Relaxed structures from a DFT study of the reaction Si-O + HBr → Si-Br + H-O of one molecule with one Si-O bond in organosilicate glass (SiCOH) with CH2 as a quarter of its bridges (modelled as Si32C16O48H32)

They can include metastable forms, forms that only their symmetry keeps from distorting, and reference structures, such as a clean host or a free molecule. Many lattices were held, and may come from another functional. Learned potentials proposed many of the starting structures, and made any amorphous part.

A cell of the film with the gas or its products, at a minimum along the reaction's path (1 Br, 16 C, 33 H, 48 O and 32 Si atoms), relaxed in r2SCAN+rVV10:
130
Lattice="12.08 0.0068 0.0927 0.0092 11.5785 -0.2185 0.0942 -0.2168 11.8765" pbc="T T T"
O 8.777 7.133 -0.002
O 8.522 0.622 0.129
O 2.367 2.051 0.339
H 10.33 3.986 0.308
H 1.281 9.527 0.346
C 6.649 5.326 0.436
Si 8.493 5.62 0.62
H 3.845 6.594 0.701
O 11.18 7.993 0.688
Si 3.242 0.836 0.97
Si 1.498 3.278 0.952
O 4.711 1.35 1.344
C 1.451 9.305 1.398
H 2.479 8.938 1.502
Si 11.385 1.447 1.622
Si 8.254 1.01 1.694
O 7.131 2.205 1.679
C 4 6.417 1.777
O 1.073 6.526 1.79
Si 0.252 7.951 1.769
H 6.846 10.655 1.849
O 0.293 2.694 1.858
O 2.398 4.195 1.889
Si 5.546 5.365 1.949
O 11.975 0.049 2.198
H 4.234 7.396 2.214
O 2.532 0.274 2.316
Si 5.643 2.268 2.34
O 5.167 3.812 2.318
Si 1.265 10.866 2.342
C 9.777 1.763 2.418
H 9.605 2.845 2.435
Si 2.394 5.735 2.371
C 9.113 5.79 2.387
H 9.682 6.728 2.373
C 7.601 11.163 2.47
H 9.843 5.011 2.641
H 8.397 10.426 2.651
O 6.37 6.009 3.219
H 10.679 8.899 3.43
H 9.873 1.452 3.469
C 11.571 8.265 3.537
Si 7.895 5.867 3.782
O 1.152 10.557 3.937
C 5.661 1.556 4.044
O 2.243 5.616 3.987
H 11.251 7.324 4.004
H 4.828 10.167 4.079
Si 6.756 0.05 4.296
H 4.637 1.32 4.363
O 2.095 8.182 4.539
H 6.243 9.249 4.544
O 8.055 4.423 4.563
H 7.947 8.198 4.646
Si 0.725 9.108 4.561
H 6.011 2.352 4.716
C 5.728 10.203 4.718
C 8.183 7.208 5.053
Si 2.202 6.683 5.175
H 9.271 7.224 5.245
O 7.976 0.362 5.388
Si 8.348 4.135 6.126
O 0.891 6.487 6.116
O 3.519 6.503 6.073
H 0.566 1.871 6.199
C 0.151 9.255 6.309
H 0.804 3.606 6.422
O 9.958 4.022 6.386
H 11.216 9.677 6.434
Si 5.084 10.221 6.44
O 7.675 2.72 6.535
Si 8.355 1.251 6.679
O 4.059 8.986 6.726
Si 7.471 6.903 6.756
H 0.816 9.954 6.836
O 4.261 0.033 6.916
O 9.963 1.464 6.861
C 0.427 2.697 6.909
O 5.877 7.127 6.904
O 7.696 5.303 7.013
Si 4.332 7.435 7.106
Si 0.245 7.597 7.132
Si 10.696 2.875 7.297
O 10.878 7.014 7.596
O 6.23 10.134 7.616
H 8.536 8.903 7.661
O 7.842 0.586 8.038
C 8.282 7.919 8.073
O 2.897 1.819 8.202
Si 3.859 0.545 8.413
Si 1.413 2.424 8.446
O 1.212 7.739 8.427
O 3.797 7.14 8.617
Si 6.799 11.262 8.658
Si 9.751 7.102 8.764
O 10.35 3.206 8.874
H 7.541 8.088 8.864
O 3.006 10.919 8.89
H 10.605 10.383 8.96
H 9.945 0.435 9.147
O 1.695 3.882 9.108
O 9.292 5.615 9.223
H 5.768 1.832 9.29
C 5.401 0.803 9.416
O 0.597 1.434 9.448
Si 2.426 7.435 9.435
C 10.383 11.253 9.594
O 7.663 10.545 9.832
Si 10.211 4.471 9.908
O 11.666 5.216 10.037
O 10.463 7.878 10.014
Si 1.113 4.828 10.272
Si 2.486 10.382 10.311
O 2.036 6.169 10.378
O 2.673 8.759 10.361
Si 11.918 0.38 10.509
H 5.18 0.674 10.482
O 0.927 10.758 10.524
Si 9.002 10.798 10.749
H 4.47 8.646 11.364
H 8.913 3.162 11.523
O 3.389 11.022 11.504
O 1.061 3.986 11.634
C 9.554 4.053 11.577
H 6.4 5.861 11.59
Si 10.016 8.012 11.569
Br 5.87 8.629 11.666
O 9.369 9.502 11.687
H 6.595 4.131 11.835
O 11.495 1.142 11.875

A cell of the film with the gas or its products, at a minimum along the reaction's path (1 Br, 16 C, 33 H, 48 O and 32 Si atoms), relaxed in r2SCAN+rVV10:
130
Lattice="12.08 0.0068 0.0927 0.0092 11.5785 -0.2185 0.0942 -0.2168 11.8765" pbc="T T T"
H 6.98 8.326 -0.056
Br 5.684 8.953 -0.098
H 6.492 4.339 -0.03
O 8.706 7.179 -0.022
O 8.521 0.626 0.131
O 2.369 2.027 0.331
H 10.313 4.023 0.313
H 1.209 9.526 0.328
C 6.622 5.331 0.424
Si 8.464 5.642 0.603
H 3.843 6.642 0.713
O 11.145 7.943 0.684
Si 1.5 3.26 0.934
Si 3.235 0.81 0.972
O 4.699 1.329 1.363
H 2.437 8.934 1.444
C 1.404 9.296 1.373
Si 11.379 1.454 1.621
Si 8.252 1.021 1.695
O 7.117 2.204 1.671
C 3.987 6.425 1.782
O 1.057 6.509 1.782
Si 0.229 7.929 1.761
O 0.303 2.688 1.858
O 2.402 4.191 1.856
Si 5.523 5.362 1.945
H 6.885 10.641 1.858
O 11.949 0.049 2.202
O 2.509 0.251 2.311
Si 5.632 2.262 2.341
O 5.151 3.806 2.304
H 4.218 7.388 2.253
Si 1.236 10.851 2.332
C 9.771 1.793 2.409
H 9.6 2.877 2.4
Si 2.385 5.724 2.356
C 9.089 5.828 2.363
H 9.628 6.782 2.352
C 7.619 11.173 2.482
H 9.845 5.07 2.607
H 8.432 10.459 2.679
O 6.355 5.993 3.215
H 10.659 8.876 3.431
H 9.866 1.508 3.466
C 11.552 8.241 3.532
Si 7.884 5.871 3.77
O 1.129 10.534 3.926
O 2.243 5.592 3.973
H 11.236 7.299 3.999
C 5.672 1.569 4.051
H 4.809 10.198 4.08
Si 6.757 0.055 4.301
H 4.652 1.349 4.396
O 8.075 4.428 4.546
O 2.083 8.159 4.52
H 6.214 9.254 4.521
H 7.904 8.201 4.63
Si 0.713 9.083 4.551
H 6.045 2.369 4.705
C 5.715 10.213 4.711
C 8.16 7.216 5.036
Si 2.191 6.661 5.159
H 9.248 7.252 5.223
O 7.971 0.352 5.402
Si 8.361 4.135 6.11
O 0.87 6.457 6.086
O 3.501 6.496 6.07
H 0.553 1.833 6.201
C 0.157 9.228 6.305
H 0.806 3.571 6.393
O 9.968 4.014 6.377
H 11.226 9.66 6.445
Si 5.081 10.219 6.439
O 7.679 2.723 6.517
Si 8.35 1.252 6.684
Si 7.46 6.899 6.74
O 4.064 8.977 6.719
H 0.835 9.918 6.826
O 4.255 0.026 6.924
O 9.957 1.457 6.871
C 0.425 2.673 6.897
O 5.865 7.102 6.898
O 7.709 5.303 6.995
Si 4.321 7.423 7.102
Si 0.242 7.565 7.118
Si 10.698 2.867 7.294
O 10.866 7.001 7.58
H 8.533 8.9 7.638
O 6.233 10.135 7.611
O 7.828 0.603 8.049
C 8.275 7.919 8.053
O 2.898 1.814 8.208
Si 3.854 0.536 8.423
Si 1.411 2.418 8.438
O 1.21 7.674 8.409
O 3.796 7.13 8.614
Si 9.741 7.097 8.745
Si 6.794 11.261 8.661
H 7.532 8.097 8.84
O 10.352 3.21 8.869
O 3.003 10.912 8.899
H 10.611 10.382 8.968
H 9.957 0.435 9.138
O 1.681 3.886 9.081
O 9.281 5.614 9.215
H 5.758 1.823 9.321
C 5.394 0.793 9.429
O 0.592 1.439 9.446
Si 2.424 7.417 9.436
C 10.387 11.256 9.593
O 7.665 10.54 9.831
Si 10.21 4.477 9.9
O 11.662 5.22 10.036
O 10.447 7.87 10.002
Si 1.11 4.819 10.261
O 2.623 8.745 10.345
Si 2.489 10.36 10.319
O 2.041 6.149 10.382
Si 11.922 0.385 10.513
H 5.168 0.644 10.491
O 0.935 10.775 10.541
Si 9.003 10.809 10.745
H 8.901 3.189 11.526
O 3.402 10.99 11.514
O 1.052 3.953 11.609
C 9.541 4.081 11.571
H 6.342 5.832 11.559
Si 10.006 8.015 11.555
O 9.383 9.512 11.682
O 11.488 1.152 11.874

A cell of the film with the gas or its products, at a minimum along the reaction's path (1 Br, 16 C, 33 H, 48 O and 32 Si atoms), relaxed in r2SCAN+rVV10:
130
Lattice="12.08 0.0068 0.0927 0.0092 11.5785 -0.2185 0.0942 -0.2168 11.8765" pbc="T T T"
O 9.306 9.745 -0.109
O 8.816 7.158 0.017
O 11.434 1.288 0.115
O 8.526 0.64 0.199
H 10.205 3.905 0.312
O 2.389 2.067 0.39
H 1.236 9.609 0.397
C 6.618 5.489 0.451
Si 8.478 5.66 0.638
O 11.205 8.015 0.736
H 3.849 6.722 0.773
Si 3.268 0.857 1.021
Si 1.51 3.289 1.004
O 4.739 1.373 1.392
C 1.46 9.35 1.431
H 2.492 8.985 1.465
Si 11.413 1.443 1.731
O 7.155 2.251 1.729
Si 8.266 1.045 1.761
C 4.004 6.486 1.837
O 1.087 6.555 1.841
Si 0.278 7.984 1.816
O 0.324 2.699 1.93
O 2.417 4.235 1.906
H 6.839 10.7 1.925
Si 5.541 5.421 1.974
O 5.175 3.857 2.293
H 4.23 7.437 2.338
O 11.999 0.071 2.37
O 2.564 0.3 2.371
Si 5.66 2.317 2.373
Si 2.408 5.766 2.417
C 9.109 5.807 2.402
H 9.692 6.736 2.393
Si 1.312 10.882 2.428
C 9.792 1.785 2.493
H 9.632 2.87 2.489
C 7.592 11.211 2.547
H 9.83 5.015 2.646
H 8.384 10.472 2.739
O 6.37 6.019 3.26
H 10.753 8.949 3.524
H 9.866 1.494 3.55
C 11.632 8.291 3.599
Si 7.901 5.889 3.806
O 2.281 5.614 4.032
O 1.268 10.541 4.018
C 5.67 1.638 4.092
H 11.3 7.349 4.055
H 4.813 10.228 4.17
Si 6.745 0.118 4.372
H 4.644 1.424 4.422
O 8.074 4.452 4.598
O 2.173 8.151 4.602
H 7.874 8.233 4.594
Si 0.818 9.092 4.624
H 6.229 9.324 4.664
H 6.035 2.438 4.752
C 5.711 10.28 4.809
C 8.167 7.274 5.035
Si 2.28 6.66 5.246
H 9.256 7.35 5.204
O 7.961 0.427 5.465
O 3.593 6.408 6.121
Si 8.412 4.173 6.153
O 0.972 6.474 6.194
H 0.574 1.767 6.305
H 0.861 3.507 6.434
O 10.024 4.009 6.368
C 0.212 9.242 6.362
H 11.267 9.642 6.456
Si 5.058 10.342 6.524
O 7.716 2.784 6.622
O 3.874 9.23 6.714
Si 8.349 1.294 6.771
Si 7.521 6.975 6.763
H 0.841 9.962 6.902
O 4.375 0.236 7.039
O 9.96 1.47 6.961
C 0.453 2.636 6.964
O 7.844 5.395 7.021
O 5.912 7.162 6.981
Si 0.308 7.588 7.192
Si 10.725 2.883 7.334
Si 4.538 6.451 7.412
H 3.349 9.421 7.507
H 8.652 8.978 7.618
O 10.939 7.008 7.655
O 6.177 10.168 7.724
Br 4.924 4.362 8.009
C 8.357 8.013 8.048
O 7.817 0.611 8.118
O 2.883 1.846 8.421
Si 1.384 2.441 8.544
O 1.266 7.745 8.489
Si 3.916 0.627 8.555
O 3.824 7.123 8.706
Si 9.786 7.159 8.791
H 7.614 8.233 8.823
Si 6.792 11.281 8.758
O 10.376 3.293 8.889
O 3.106 10.898 8.938
H 10.597 10.394 9.029
O 1.588 3.938 9.138
H 9.97 0.456 9.224
O 9.283 5.693 9.27
O 0.546 1.476 9.548
H 5.835 1.866 9.491
Si 2.457 7.424 9.521
C 5.44 0.846 9.585
C 10.385 11.26 9.669
Si 10.183 4.529 9.948
O 7.651 10.534 9.927
O 10.481 7.946 10.046
O 11.62 5.283 10.173
Si 1.068 4.857 10.351
O 2.714 8.757 10.41
Si 2.548 10.371 10.368
O 2.022 6.173 10.466
O 0.984 10.768 10.532
Si 11.931 0.367 10.59
H 5.227 0.682 10.645
Si 9.005 10.81 10.826
H 8.765 3.218 11.468
C 9.464 4.058 11.577
Si 10.049 8.043 11.61
O 3.427 11.036 11.563
O 1.034 3.968 11.683
H 6.484 4.392 11.712
H 6.413 6.143 11.727

A cell of the film after the reaction (1 Br, 16 C, 33 H, 48 O and 32 Si atoms), relaxed in r2SCAN+rVV10:
130
Lattice="12.08 0.0068 0.0927 0.0092 11.5785 -0.2185 0.0942 -0.2168 11.8765" pbc="T T T"
O 9.29 9.763 -0.108
O 8.813 7.17 0.048
O 11.451 1.257 0.128
O 8.524 0.668 0.165
H 10.217 3.919 0.34
O 2.413 2.062 0.407
H 1.225 9.637 0.403
C 6.622 5.5 0.46
Si 8.481 5.666 0.658
H 3.856 6.736 0.782
O 11.19 8.046 0.76
Si 3.288 0.842 1.024
Si 1.525 3.283 1.006
O 4.763 1.354 1.388
H 2.495 8.994 1.441
C 1.462 9.361 1.431
Si 8.275 1.066 1.73
Si 11.429 1.435 1.74
O 7.168 2.278 1.714
C 4.006 6.493 1.845
O 1.093 6.566 1.809
Si 0.285 7.996 1.813
O 0.336 2.695 1.929
O 2.416 4.241 1.914
H 6.846 10.721 1.897
Si 5.54 5.42 1.978
O 5.162 3.855 2.27
O 12.019 0.08 2.416
O 2.591 0.293 2.385
Si 5.672 2.323 2.358
Si 2.402 5.775 2.402
C 9.102 5.8 2.428
H 9.679 6.733 2.431
H 4.234 7.441 2.351
Si 1.335 10.883 2.443
C 9.801 1.791 2.477
H 9.655 2.878 2.464
C 7.605 11.231 2.511
H 9.826 5.01 2.666
H 8.398 10.492 2.698
O 6.361 5.998 3.278
H 9.852 1.506 3.538
C 11.676 8.267 3.62
H 10.792 8.922 3.567
Si 7.891 5.867 3.83
O 2.234 5.648 4.018
O 1.312 10.518 4.033
C 5.702 1.663 4.082
H 11.349 7.318 4.066
H 4.866 10.294 4.136
Si 6.785 0.148 4.344
H 4.684 1.449 4.432
O 8.056 4.43 4.623
H 7.875 8.21 4.624
H 6.26 9.361 4.626
H 6.077 2.472 4.726
O 2.221 8.173 4.73
Si 0.826 9.092 4.661
C 5.756 10.321 4.79
C 8.162 7.248 5.062
H 9.251 7.315 5.233
Si 2.243 6.62 5.282
O 8.026 0.457 5.406
H 3.424 8.931 5.825
Si 8.399 4.151 6.18
O 3.547 6.346 6.159
O 0.91 6.462 6.189
H 0.562 1.773 6.309
H 0.847 3.513 6.447
O 10.011 3.995 6.388
C 0.216 9.247 6.392
H 11.283 9.674 6.5
Si 5.052 10.315 6.498
O 3.925 9.151 6.631
O 7.711 2.759 6.654
Si 8.361 1.27 6.759
Si 7.503 6.947 6.783
H 0.876 9.935 6.94
O 4.345 0.195 7.008
O 9.963 1.46 6.994
C 0.443 2.638 6.974
O 5.889 7.11 6.962
O 7.835 5.371 7.051
Si 0.282 7.582 7.212
Si 10.72 2.878 7.357
Si 4.526 6.409 7.434
O 10.899 7.031 7.661
H 8.588 8.965 7.66
O 6.111 10.11 7.743
Br 4.925 4.326 8.031
O 7.805 0.513 8.053
C 8.311 7.991 8.081
O 2.883 1.844 8.375
Si 3.902 0.609 8.524
Si 1.389 2.434 8.544
O 1.247 7.69 8.5
O 3.83 7.09 8.724
Si 6.766 11.243 8.737
Si 9.759 7.16 8.814
O 10.376 3.29 8.913
H 7.561 8.188 8.856
H 10.597 10.396 9.02
O 3.094 10.928 8.955
O 1.597 3.932 9.138
H 9.979 0.46 9.215
O 9.283 5.687 9.296
H 5.853 1.859 9.395
C 5.441 0.851 9.53
Si 2.461 7.421 9.52
O 0.559 1.468 9.557
C 10.385 11.261 9.662
O 7.634 10.527 9.921
Si 10.192 4.529 9.97
O 10.465 7.949 10.063
O 11.632 5.28 10.181
Si 1.084 4.854 10.352
O 2.712 8.752 10.407
Si 2.553 10.367 10.361
O 2.034 6.17 10.477
O 0.982 10.748 10.536
Si 11.939 0.354 10.591
H 5.232 0.73 10.598
Si 8.994 10.819 10.809
H 8.78 3.224 11.496
C 9.477 4.066 11.602
Si 10.036 8.061 11.627
O 3.43 11.019 11.572
O 1.053 3.956 11.68
H 6.487 4.408 11.714
H 6.422 6.16 11.742

A cell of the film with the gas or its products, at a minimum along the reaction's path (1 Br, 16 C, 33 H, 48 O and 32 Si atoms), relaxed in r2SCAN+rVV10:
130
Lattice="11.7516 0.0653 0.281 0.067 12.158 -0.0849 0.2799 -0.0834 11.991" pbc="T T T"
H 4.842 8.007 0.062
C 4.534 11.67 0.18
H 5.085 0.416 0.361
Si 2.874 6.599 0.54
O 1.955 0.619 0.631
C 4.642 7.104 0.656
Si 8.232 7.262 0.662
C 5.328 4.088 0.873
O 7.332 10.53 0.888
Si 1.712 2.159 1.051
O 0.19 10.905 1.105
O 1.827 7.69 1.16
H 6.187 3.756 1.469
O 2.77 5.236 1.463
O 9.476 6.656 1.512
Si 10.34 11.211 1.503
H 9.468 1.38 1.741
H 4.854 7.35 1.7
O 7.256 8.09 1.663
O 0.35 2.26 1.879
O 2.994 2.657 1.913
Si 3.793 4.065 1.921
Si 4.228 10.999 1.88
O 2.701 10.49 2.01
Si 6.809 9.57 2.091
O 5.214 9.738 2.221
O 9.797 9.934 2.379
Si 1.148 10.721 2.429
C 9.86 0.643 2.454
Si 1.195 7.781 2.656
Si 10.107 6.517 3.014
O 11.704 6.817 2.995
O 0.692 9.273 3.044
O 4.524 12.113 3.023
H 9.054 0.44 3.174
Si 11.338 1.411 3.309
O 4.205 4.296 3.507
O 9.899 4.973 3.504
H 5.48 5.222 3.461
Br 6.777 5.902 3.478
O 7.505 9.866 3.533
C 0.753 -0.007 3.64
O 2.379 7.413 3.699
Si 9.094 9.494 3.773
H 1.695 0.481 3.92
C 9.378 7.728 4.211
H 0.414 11.769 4.503
H 8.447 7.35 4.646
Si 4.52 0.41 4.651
O 3.96 1.948 4.687
C 11.062 2.57 4.74
H 0.356 2.785 4.678
Si 4.585 3.408 4.838
H 6.973 0.686 4.922
O 6.192 3.265 4.945
Si 10.083 4.133 4.89
H 4.932 7.041 4.886
H 10.106 7.723 5.032
O 9.608 10.423 5.011
Si 2.534 7.116 5.283
H 6.441 11.28 5.381
C 6.163 0.202 5.479
O 1.678 5.751 5.535
O 3.498 11.77 5.499
H 10.753 1.96 5.602
O 8.659 3.756 5.57
C 4.296 7.028 5.777
O 10.828 5.181 5.912
O 4.096 4.212 6.146
Si 7.168 3.711 6.206
O 1.859 8.279 6.212
H 4.519 7.949 6.332
H 7.098 6.178 6.441
Si 0.446 5.283 6.479
Si 10.078 10.188 6.545
O 11.081 8.922 6.666
Si 4.756 5.574 6.816
O 1.957 1.398 6.912
C 6.606 5.334 6.938
Si 3.092 0.246 7.049
O 0.86 3.817 7.014
O 10.904 11.531 6.96
H 7.776 9.556 7.132
Si 6.081 0.825 7.247
Si 0.598 8.285 7.23
C 6.988 2.42 7.535
O 4.474 0.901 7.615
Si 0.951 2.388 7.701
C 8.661 9.878 7.696
C 0.238 6.56 7.807
H 7.993 2.127 7.872
O 2.598 11.221 7.897
O 11.219 1.784 8.04
H 6.907 5.353 7.994
O 6.809 11.924 8.23
O 4.046 5.745 8.274
H 8.959 9.02 8.314
Si 10.828 0.261 8.409
H 6.522 2.893 8.413
H 10.995 6.563 8.547
O 0.922 9.267 8.487
H 0.97 6.328 8.593
Si 8.166 11.275 8.807
O 9.319 0.213 8.991
Si 1.511 10.705 8.992
O 1.449 2.593 9.209
O 12.002 11.816 9.347
Si 4.04 5.249 9.814
O 3.785 3.639 9.872
O 3.321 1.091 10.347
Si 2.651 2.565 10.263
H 2.572 7.136 10.271
O 7.894 10.775 10.324
O 5.531 5.487 10.435
H 8.568 8.056 10.402
H 3.164 9.784 10.421
C 2.381 10.538 10.598
H 1.774 5.622 10.712
C 2.73 6.162 10.759
H 10.136 8.302 11.171
C 9.053 8.37 11.336
Si 3.217 12.02 11.349
H 1.709 10.121 11.357
Si 8.636 10.169 11.631
H 5.405 10.883 11.575
O 1.967 2.962 11.682
Si 5.992 5.639 12.014
O 7.592 5.987 12.023
O 9.992 11.001 11.994
H 5.479 3.264 12.061

A cell of the film with the gas or its products, at a minimum along the reaction's path (1 Br, 16 C, 33 H, 48 O and 32 Si atoms), relaxed in r2SCAN+rVV10:
130
Lattice="11.7516 0.0653 0.281 0.067 12.158 -0.0849 0.2799 -0.0834 11.991" pbc="T T T"
C 4.539 11.67 0.17
H 5.101 0.407 0.348
Si 2.857 6.603 0.531
O 1.961 0.631 0.619
C 4.626 7.109 0.644
Si 8.215 7.253 0.665
C 5.279 4.081 0.862
O 7.321 10.509 0.89
Si 1.715 2.173 1.042
O 1.814 7.703 1.147
O 0.185 10.91 1.099
H 6.149 3.69 1.401
O 2.748 5.249 1.458
O 9.48 6.665 1.497
Si 10.334 11.21 1.506
H 9.459 1.38 1.737
H 4.824 7.363 1.688
O 7.239 8.063 1.698
O 0.34 2.261 1.855
O 2.98 2.674 1.916
Si 4.228 11.005 1.87
Si 3.774 4.095 1.96
O 2.7 10.5 2.001
Si 6.799 9.559 2.1
O 5.205 9.739 2.224
O 9.793 9.94 2.392
Si 1.147 10.728 2.419
C 9.855 0.646 2.452
Si 1.183 7.789 2.643
Si 10.096 6.52 3.007
O 11.693 6.827 2.986
O 0.689 9.283 3.037
O 4.531 12.125 3.007
H 9.054 0.444 3.177
Si 11.34 1.417 3.293
Br 6.794 5.838 3.262
O 4.121 4.31 3.541
O 9.913 4.969 3.496
O 7.498 9.86 3.538
C 0.757 0.004 3.627
O 2.366 7.42 3.686
Si 9.088 9.49 3.782
H 1.702 0.494 3.896
H 6.662 4.514 3.873
C 9.372 7.725 4.213
H 0.425 11.786 4.495
Si 4.542 0.406 4.638
H 8.435 7.332 4.62
O 4.019 1.95 4.711
C 11.066 2.569 4.73
H 0.36 2.785 4.667
Si 4.561 3.446 4.826
H 4.905 6.823 4.772
H 6.991 0.694 4.9
O 6.209 3.359 4.894
Si 10.095 4.134 4.881
H 10.095 7.715 5.038
O 9.59 10.415 5.028
Si 2.552 7.093 5.258
H 6.485 11.275 5.343
C 6.188 0.191 5.452
O 8.655 3.76 5.548
O 1.684 5.737 5.516
O 3.513 11.768 5.48
H 10.76 1.954 5.589
C 4.325 6.961 5.691
O 10.83 5.173 5.917
H 4.635 7.919 6.129
Si 7.179 3.724 6.217
O 4.13 4.179 6.195
O 1.919 8.251 6.223
H 7.104 6.186 6.395
Si 0.458 5.277 6.471
Si 10.11 10.173 6.545
O 11.137 8.922 6.623
Si 4.769 5.575 6.816
O 1.985 1.4 6.906
C 6.626 5.353 6.926
Si 3.108 0.236 7.035
O 0.876 3.813 7.007
O 10.926 11.524 6.95
Si 6.098 0.798 7.222
Si 0.636 8.278 7.214
H 7.858 9.44 7.222
C 6.97 2.415 7.512
O 4.499 0.864 7.607
Si 0.966 2.382 7.69
C 8.735 9.846 7.744
C 0.253 6.559 7.794
H 7.976 2.144 7.867
O 2.606 11.212 7.877
O 11.234 1.777 8.013
H 6.95 5.405 7.975
O 6.852 11.902 8.188
O 4.063 5.787 8.268
Si 10.846 0.258 8.395
H 6.477 2.882 8.379
H 9.1 9.043 8.399
H 11.008 6.57 8.528
O 0.936 9.264 8.475
H 0.979 6.323 8.585
Si 8.197 11.265 8.805
O 9.339 0.215 8.982
Si 1.525 10.701 8.98
O 1.44 2.578 9.206
O 12.018 11.814 9.337
O 3.769 3.655 9.828
Si 4.033 5.265 9.803
O 3.336 1.105 10.338
Si 2.652 2.573 10.25
H 2.552 7.143 10.262
O 7.895 10.794 10.327
O 5.521 5.489 10.433
H 8.497 8.053 10.416
H 3.172 9.789 10.427
C 2.39 10.547 10.589
H 1.765 5.622 10.699
C 2.716 6.168 10.747
H 10.09 8.279 11.14
C 9.012 8.365 11.334
H 1.711 10.14 11.347
Si 3.224 12.033 11.339
Si 8.625 10.166 11.632
H 5.398 10.873 11.564
O 1.974 2.974 11.67
H 5.352 3.283 12.041
Si 5.971 5.632 12.018
O 7.574 5.983 12.02
H 5.108 7.922 12.032
O 9.983 10.988 11.999

A cell of the film with the gas or its products, at a minimum along the reaction's path (1 Br, 16 C, 33 H, 48 O and 32 Si atoms), relaxed in r2SCAN+rVV10:
130
Lattice="11.7516 0.0653 0.281 0.067 12.158 -0.0849 0.2799 -0.0834 11.991" pbc="T T T"
H 4.825 7.893 0.134
C 4.564 11.65 0.219
H 5.138 0.38 0.383
Si 2.791 6.561 0.438
O 1.852 0.516 0.5
C 4.568 6.972 0.676
Si 8.132 7.097 0.74
C 5.135 3.921 0.767
O 7.295 10.339 0.893
Si 1.56 2.03 0.975
O 2.578 5.112 1.196
O 1.771 7.605 1.176
O 0.203 10.727 1.204
H 5.965 3.491 1.337
O 9.391 6.515 1.583
Si 10.346 11.011 1.581
H 4.757 7.16 1.736
H 9.37 1.144 1.81
O 0.21 2.088 1.82
Si 3.576 3.964 1.763
O 7.16 7.893 1.785
O 2.828 2.538 1.855
Si 4.3 10.996 1.93
Si 6.739 9.417 2.109
O 2.751 10.609 2.142
O 5.146 9.613 2.19
O 9.79 9.723 2.439
C 9.81 0.441 2.529
Si 1.18 10.643 2.526
Si 1.19 7.649 2.695
O 4.868 12.049 3.024
Si 10.025 6.435 3.091
O 11.614 6.802 3.052
O 0.865 9.162 3.162
H 9.025 0.204 3.261
Si 11.272 1.292 3.337
O 3.76 4.39 3.385
Br 6.44 5.34 3.417
O 7.427 9.786 3.533
O 9.853 4.898 3.616
H 3.384 5.27 3.586
C 0.761 12.062 3.627
O 2.383 7.076 3.682
Si 8.995 9.375 3.812
H 1.622 0.382 4.053
O 4.675 2.263 4.093
C 9.176 7.598 4.26
H 8.171 7.196 4.443
Si 4.877 0.694 4.51
H 0.292 11.681 4.546
Si 5.202 3.732 4.574
H 0.39 2.637 4.666
C 11.071 2.492 4.761
H 5.063 7.312 4.885
Si 10.222 4.122 5.003
O 9.498 10.371 4.995
H 7.283 0.727 5.135
H 9.733 7.512 5.204
O 6.599 3.202 5.268
Si 2.644 7.12 5.305
O 3.59 0.175 5.394
C 6.358 0.358 5.592
H 10.767 1.881 5.622
H 6.511 11.419 5.554
O 4.441 4.436 5.832
O 11.186 5.202 5.777
O 1.979 5.734 5.842
C 4.425 7.223 5.773
O 8.972 3.898 6.015
O 1.835 8.347 5.988
H 7.333 6.255 6.433
H 4.556 8.143 6.358
Si 7.428 3.805 6.53
Si 10.004 10.232 6.523
Si 0.589 5.368 6.594
O 11.076 9.028 6.615
Si 4.953 5.714 6.733
O 2.034 1.744 6.751
Si 3.193 0.61 6.903
O 10.783 11.618 6.875
C 6.789 5.503 7.021
Si 0.646 8.415 7.094
H 7.724 9.603 7.173
Si 6.186 1.001 7.363
O 0.807 3.996 7.409
O 4.555 1.164 7.61
Si 0.949 2.446 7.727
C 8.626 9.916 7.715
O 2.632 11.532 7.657
C 0.236 6.748 7.768
O 11.232 1.812 7.949
C 7.121 2.546 7.863
H 7.019 5.691 8.079
O 4.14 5.726 8.154
Si 10.812 0.304 8.347
H 8.055 2.223 8.34
H 8.932 9.055 8.326
O 1.141 9.417 8.264
O 6.814 12.008 8.334
H 10.948 6.792 8.399
H 0.875 6.564 8.64
H 6.529 3.011 8.667
Si 1.64 10.878 8.777
Si 8.173 11.305 8.861
O 0.279 11.771 8.933
O 9.346 0.231 9.033
O 1.465 2.253 9.226
Si 4.009 5.307 9.709
O 3.578 3.744 9.804
H 3.347 9.933 10.119
H 2.689 7.336 10.185
Si 2.629 2.545 10.277
O 5.482 5.437 10.407
C 2.542 10.644 10.364
O 7.954 10.722 10.36
O 3.54 1.217 10.473
H 1.744 5.867 10.464
H 8.374 7.888 10.477
C 2.733 6.322 10.61
H 9.994 8.051 11.149
H 1.873 10.127 11.069
Si 3.301 12.045 11.316
C 8.928 8.193 11.377
O 1.826 2.894 11.646
H 5.418 10.846 11.616
Si 8.627 10.017 11.658
H 5.222 3.149 11.919
Si 5.893 5.5 12.01
O 7.499 5.811 12.106
O 10.008 10.784 12.066
